Relaxed structures: Hf3AuN

Biaxial strain was applied to Hf3AuN in the (110) plane. Positive strain is tensile. Indices refer to the conventional cell of the ordered crystal (Pm-3m). The atoms and the rest of the lattice relaxed, so that the only stress is the imposed one.

Hf3AuN (Pm-3m), relaxed in PBEsol (VASP):
{"group": "Pm-3m", "cell": {"a": 4.352}, "sites": [["Au", "1a", 0, 0, 0], ["Hf", "3c", 0, 0.5, 0.5], ["N", "1b", 0.5, 0.5, 0.5]]}

Hf3AuN (Pm-3m), relaxed in rVV10 (our DFT code):
{"group": "Pm-3m", "cell": {"a": 4.435}, "sites": [["Au", "1a", 0, 0, 0], ["Hf", "3c", 0, 0.5, 0.5], ["N", "1b", 0.5, 0.5, 0.5]]}

Hf3AuN (Pm-3m), relaxed in r2SCAN+D3(BJ)-ATM (our DFT code):
{"group": "Pm-3m", "cell": {"a": 4.376}, "sites": [["Au", "1a", 0, 0, 0], ["Hf", "3c", 0, 0.5, 0.5], ["N", "1b", 0.5, 0.5, 0.5]]}

Hf3AuN (Pm-3m), relaxed in OFR2 (VASP):
{"group": "Pm-3m", "cell": {"a": 4.357}, "sites": [["Au", "1a", 0, 0, 0], ["Hf", "3c", 0, 0.5, 0.5], ["N", "1b", 0.5, 0.5, 0.5]]}

Hf3AuN (Pm-3m), -2% biaxial strain in the (110) plane, relaxed in r2SCAN (our DFT code):
{"group": "Cmmm", "cell": {"a": 6.078, "b": 6.314, "c": 4.298}, "sites": [["Au", "2a", 0, 0, 0], ["Hf", "2b", 0, 0.5, 0], ["Hf", "4f", 0.25, 0.25, 0.5], ["N", "2c", 0, 0.5, 0.5]]}

Hf3AuN (Pm-3m), -2% biaxial strain in the (110) plane, relaxed in PBEsol (VASP):
{"group": "Cmmm", "cell": {"a": 6.031, "b": 6.267, "c": 4.265}, "sites": [["Au", "2a", 0, 0, 0], ["Hf", "2b", 0, 0.5, 0], ["Hf", "4f", 0.25, 0.25, 0.5], ["N", "2c", 0, 0.5, 0.5]]}

Hf3AuN (Pm-3m), -2% biaxial strain in the (110) plane, relaxed in rVV10 (our DFT code):
{"group": "Cmmm", "cell": {"a": 6.146, "b": 6.389, "c": 4.346}, "sites": [["Au", "2a", 0, 0, 0], ["Hf", "2b", 0, 0.5, 0], ["Hf", "4f", 0.25, 0.25, 0.5], ["N", "2c", 0, 0.5, 0.5]]}

Hf3AuN (Pm-3m), -2% biaxial strain in the (110) plane, relaxed in r2SCAN+D3(BJ)-ATM (our DFT code):
{"group": "Cmmm", "cell": {"a": 6.065, "b": 6.3, "c": 4.288}, "sites": [["Au", "2a", 0, 0, 0], ["Hf", "2b", 0, 0.5, 0], ["Hf", "4f", 0.25, 0.25, 0.5], ["N", "2c", 0, 0.5, 0.5]]}

Hf3AuN (Pm-3m), -2% biaxial strain in the (110) plane, relaxed in OFR2 (VASP):
{"group": "Cmmm", "cell": {"a": 6.039, "b": 6.278, "c": 4.27}, "sites": [["Au", "2a", 0, 0, 0], ["Hf", "2b", 0, 0.5, 0], ["Hf", "4f", 0.25, 0.25, 0.5], ["N", "2c", 0, 0.5, 0.5]]}

Hf3AuN (Pm-3m), -1% biaxial strain in the (110) plane, relaxed in r2SCAN (our DFT code):
{"group": "Cmmm", "cell": {"a": 6.14, "b": 6.257, "c": 4.342}, "sites": [["Au", "2a", 0, 0, 0], ["Hf", "2b", 0, 0.5, 0], ["Hf", "4f", 0.25, 0.25, 0.5], ["N", "2c", 0, 0.5, 0.5]]}

Hf3AuN (Pm-3m), -1% biaxial strain in the (110) plane, relaxed in PBEsol (VASP):
{"group": "Cmmm", "cell": {"a": 6.093, "b": 6.21, "c": 4.308}, "sites": [["Au", "2a", 0, 0, 0], ["Hf", "2b", 0, 0.5, 0], ["Hf", "4f", 0.25, 0.25, 0.5], ["N", "2c", 0, 0.5, 0.5]]}

Hf3AuN (Pm-3m), -1% biaxial strain in the (110) plane, relaxed in rVV10 (our DFT code):
{"group": "Cmmm", "cell": {"a": 6.209, "b": 6.329, "c": 4.391}, "sites": [["Au", "2a", 0, 0, 0], ["Hf", "2b", 0, 0.5, 0], ["Hf", "4f", 0.25, 0.25, 0.5], ["N", "2c", 0, 0.5, 0.5]]}

Hf3AuN (Pm-3m), -1% biaxial strain in the (110) plane, relaxed in r2SCAN+D3(BJ)-ATM (our DFT code):
{"group": "Cmmm", "cell": {"a": 6.126, "b": 6.243, "c": 4.332}, "sites": [["Au", "2a", 0, 0, 0], ["Hf", "2b", 0, 0.5, 0], ["Hf", "4f", 0.25, 0.25, 0.5], ["N", "2c", 0, 0.5, 0.5]]}

Hf3AuN (Pm-3m), -1% biaxial strain in the (110) plane, relaxed in OFR2 (VASP):
{"group": "Cmmm", "cell": {"a": 6.1, "b": 6.219, "c": 4.314}, "sites": [["Au", "2a", 0, 0, 0], ["Hf", "2b", 0, 0.5, 0], ["Hf", "4f", 0.25, 0.25, 0.5], ["N", "2c", 0, 0.5, 0.5]]}

Hf3AuN (Pm-3m), +1% biaxial strain in the (110) plane, relaxed in r2SCAN (our DFT code):
{"group": "Cmmm", "cell": {"a": 6.147, "b": 6.264, "c": 4.429}, "sites": [["Au", "2a", 0, 0, 0], ["Hf", "2b", 0, 0.5, 0], ["Hf", "4f", 0.25, 0.25, 0.5], ["N", "2c", 0, 0.5, 0.5]]}

Hf3AuN (Pm-3m), +1% biaxial strain in the (110) plane, relaxed in PBEsol (VASP):
{"group": "Cmmm", "cell": {"a": 6.101, "b": 6.216, "c": 4.395}, "sites": [["Au", "2a", 0, 0, 0], ["Hf", "2b", 0, 0.5, 0], ["Hf", "4f", 0.25, 0.25, 0.5], ["N", "2c", 0, 0.5, 0.5]]}

Hf3AuN (Pm-3m), +1% biaxial strain in the (110) plane, relaxed in rVV10 (our DFT code):
{"group": "Cmmm", "cell": {"a": 6.217, "b": 6.335, "c": 4.479}, "sites": [["Au", "2a", 0, 0, 0], ["Hf", "2b", 0, 0.5, 0], ["Hf", "4f", 0.25, 0.25, 0.5], ["N", "2c", 0, 0.5, 0.5]]}

Hf3AuN (Pm-3m), +1% biaxial strain in the (110) plane, relaxed in r2SCAN+D3(BJ)-ATM (our DFT code):
{"group": "Cmmm", "cell": {"a": 6.135, "b": 6.25, "c": 4.42}, "sites": [["Au", "2a", 0, 0, 0], ["Hf", "2b", 0, 0.5, 0], ["Hf", "4f", 0.25, 0.25, 0.5], ["N", "2c", 0, 0.5, 0.5]]}

Hf3AuN (Pm-3m), +1% biaxial strain in the (110) plane, relaxed in OFR2 (VASP):
{"group": "Cmmm", "cell": {"a": 6.106, "b": 6.224, "c": 4.401}, "sites": [["Au", "2a", 0, 0, 0], ["Hf", "2b", 0, 0.5, 0], ["Hf", "4f", 0.25, 0.25, 0.5], ["N", "2c", 0, 0.5, 0.5]]}

Hf3AuN (Pm-3m), +2% biaxial strain in the (110) plane, relaxed in r2SCAN (our DFT code):
{"group": "Cmmm", "cell": {"a": 6.096, "b": 6.326, "c": 4.473}, "sites": [["Au", "2a", 0, 0, 0], ["Hf", "2b", 0, 0.5, 0], ["Hf", "4f", 0.25, 0.25, 0.5], ["N", "2c", 0, 0.5, 0.5]]}

Hf3AuN (Pm-3m), +2% biaxial strain in the (110) plane, relaxed in PBEsol (VASP):
{"group": "Cmmm", "cell": {"a": 6.05, "b": 6.278, "c": 4.439}, "sites": [["Au", "2a", 0, 0, 0], ["Hf", "2b", 0, 0.5, 0], ["Hf", "4f", 0.25, 0.25, 0.5], ["N", "2c", 0, 0.5, 0.5]]}

Hf3AuN (Pm-3m), +2% biaxial strain in the (110) plane, relaxed in rVV10 (our DFT code):
{"group": "Cmmm", "cell": {"a": 6.165, "b": 6.397, "c": 4.524}, "sites": [["Au", "2a", 0, 0, 0], ["Hf", "2b", 0, 0.5, 0], ["Hf", "4f", 0.25, 0.25, 0.5], ["N", "2c", 0, 0.5, 0.5]]}

Hf3AuN (Pm-3m), +2% biaxial strain in the (110) plane, relaxed in r2SCAN+D3(BJ)-ATM (our DFT code):
{"group": "Cmmm", "cell": {"a": 6.084, "b": 6.312, "c": 4.463}, "sites": [["Au", "2a", 0, 0, 0], ["Hf", "2b", 0, 0.5, 0], ["Hf", "4f", 0.25, 0.25, 0.5], ["N", "2c", 0, 0.5, 0.5]]}

Hf3AuN (Pm-3m), +2% biaxial strain in the (110) plane, relaxed in OFR2 (VASP):
{"group": "Cmmm", "cell": {"a": 6.054, "b": 6.285, "c": 4.444}, "sites": [["Au", "2a", 0, 0, 0], ["Hf", "2b", 0, 0.5, 0], ["Hf", "4f", 0.25, 0.25, 0.5], ["N", "2c", 0, 0.5, 0.5]]}

Hf3AuN (Pm-3m), +2% biaxial strain in the (110) plane, other dimensions held, relaxed in r2SCAN (our DFT code):
{"group": "Cmmm", "cell": {"a": 6.202, "b": 6.326, "c": 4.473}, "sites": [["Au", "2a", 0, 0, 0], ["Hf", "2b", 0, 0.5, 0], ["Hf", "4f", 0.25, 0.25, 0.5], ["N", "2c", 0, 0.5, 0.5]]}

Hf3AuN (Pm-3m), +2% biaxial strain in the (110) plane, other dimensions held, relaxed in PBEsol (VASP):
{"group": "Cmmm", "cell": {"a": 6.154, "b": 6.278, "c": 4.439}, "sites": [["Au", "2a", 0, 0, 0], ["Hf", "2b", 0, 0.5, 0], ["Hf", "4f", 0.25, 0.25, 0.5], ["N", "2c", 0, 0.5, 0.5]]}

Hf3AuN (Pm-3m), +2% biaxial strain in the (110) plane, other dimensions held, relaxed in rVV10 (our DFT code):
{"group": "Cmmm", "cell": {"a": 6.272, "b": 6.397, "c": 4.524}, "sites": [["Au", "2a", 0, 0, 0], ["Hf", "2b", 0, 0.5, 0], ["Hf", "4f", 0.25, 0.25, 0.5], ["N", "2c", 0, 0.5, 0.5]]}

Hf3AuN (Pm-3m), +2% biaxial strain in the (110) plane, other dimensions held, relaxed in r2SCAN+D3(BJ)-ATM (our DFT code):
{"group": "Cmmm", "cell": {"a": 6.188, "b": 6.312, "c": 4.463}, "sites": [["Au", "2a", 0, 0, 0], ["Hf", "2b", 0, 0.5, 0], ["Hf", "4f", 0.25, 0.25, 0.5], ["N", "2c", 0, 0.5, 0.5]]}

Hf3AuN (Pm-3m), +2% biaxial strain in the (110) plane, other dimensions held, relaxed in OFR2 (VASP):
{"group": "Cmmm", "cell": {"a": 6.162, "b": 6.285, "c": 4.444}, "sites": [["Au", "2a", 0, 0, 0], ["Hf", "2b", 0, 0.5, 0], ["Hf", "4f", 0.25, 0.25, 0.5], ["N", "2c", 0, 0.5, 0.5]]}
